Relaxed structures: P63/mmc Hf2S(0001) on I4/mmm ZrH2(101)

1 cell of Hf2S(0001) on 1 of ZrH2(101), with [1-210] along [11-1]; the film is strained by +4.2% and −2.9% in the plane and −0.4% along its normal. The learned potential PET-MAD placed the film on the substrate, for up to three pairs of terminations. DFT then relaxed up to 6 Å on each side of the interface, with the rest of the substrate held and the rest of the film rigid, and the same atoms of each slab alone.

The interface (8 H, 4 Hf, 2 S and 4 Zr atoms), relaxed in r2SCAN+rVV10:
18
Lattice="3.33 0 0 -1.4823 2.9819 0 0 0 35.84" pbc="T T F"
H 0.93 1.489 7.056
Zr -0.703 2.496 7.92
H 2.429 0.552 8.58
H -0.929 2.634 9.949
Zr 2.21 0.69 10.706
H 0.546 1.721 11.389
H 2.048 0.798 12.774
Zr 0.381 1.832 13.468
H -1.265 2.853 14.168
H 0.285 1.901 15.559
Zr -1.357 2.919 16.274
H 1.797 0.965 16.935
Hf 1.582 1.103 18.986
Hf -0.101 2.147 21.391
S 3.07 0.183 23.132
Hf -0.096 2.144 24.874
Hf 1.561 1.115 27.28
S 3.216 0.086 28.801

The strained slab of P63/mmc Hf2S(0001) alone (4 Hf and 2 S atoms), relaxed in r2SCAN+rVV10:
6
Lattice="3.33 0 0 -1.4823 2.9819 0 0 0 23.04" pbc="T T F"
Hf 1.68 1.05 6.641
Hf 0.014 2.083 8.951
S 3.185 0.118 10.717
Hf 0.016 2.082 12.463
Hf 1.673 1.052 14.87
S -0.002 0.024 16.391

The interface (8 H, 4 Hf, 2 S and 4 Zr atoms), relaxed in r2SCAN+rVV10:
18
Lattice="3.33 0 0 -1.4823 2.9819 0 0 0 34.56" pbc="T T F"
H 0.93 1.489 6.788
Zr -0.703 2.496 7.652
H 2.429 0.552 8.312
H -0.929 2.634 9.681
Zr 2.21 0.69 10.438
H 0.546 1.721 11.12
H 2.084 0.773 12.498
Zr 0.414 1.808 13.204
H -1.224 2.824 13.899
H 0.387 1.83 15.214
Zr -1.248 2.841 15.998
H 1.927 0.875 16.177
S 0.341 1.858 17.947
Hf -1.3 2.875 19.64
Hf 1.834 0.934 21.97
S 0.198 1.948 23.732
Hf 1.842 0.932 25.489
Hf -1.313 2.888 27.781

The strained slab of P63/mmc Hf2S(0001) alone (4 Hf and 2 S atoms), relaxed in r2SCAN+rVV10:
6
Lattice="3.33 0 0 -1.4823 2.9819 0 0 0 23.04" pbc="T T F"
S 0.448 1.8 6.626
Hf -1.224 2.836 8.136
Hf 1.887 0.909 10.606
S 0.245 1.926 12.343
Hf 1.889 0.91 14.1
Hf -1.265 2.865 16.392
